Relaxed surfaces of CSeY2 (R-3m)

Miller indices refer to the conventional cell with roughly a = 3.8 Å, c = 19.8 Å. A slab's termination, or an adsorbate's site, needn't be the most stable one. Unless it was free, the lattice is the bulk crystal's, which may come from another functional.

A (10-14) slab (6 C, 6 Se and 12 Y atoms), relaxed in r2SCAN:
24
Lattice="3.77 0 0 0 7.8787 0 0 0 29.2498" pbc="T T F"
Se 1.885 2.088 7.588
Y 0 4.404 7.803
Y 0 7.746 8.045
C 1.885 6.009 8.053
Y 1.885 6.166 10.421
C 0 0.035 10.531
Se 0 3.919 10.55
Y 1.885 1.71 10.662
Y 0 0.117 13.074
C 1.885 1.812 13.255
Se 1.885 5.748 13.286
Y 0 3.52 13.447
Y 1.885 1.892 15.803
C 0 3.6 15.994
Se 0 7.543 15.964
Y 1.885 5.295 16.176
Y 0 3.702 18.587
Se 1.885 1.493 18.699
C 1.885 5.377 18.719
Y 0 7.125 18.829
Y 1.885 5.544 21.205
C 0 7.282 21.196
Y 1.885 1.008 21.447
Se 0 3.324 21.661
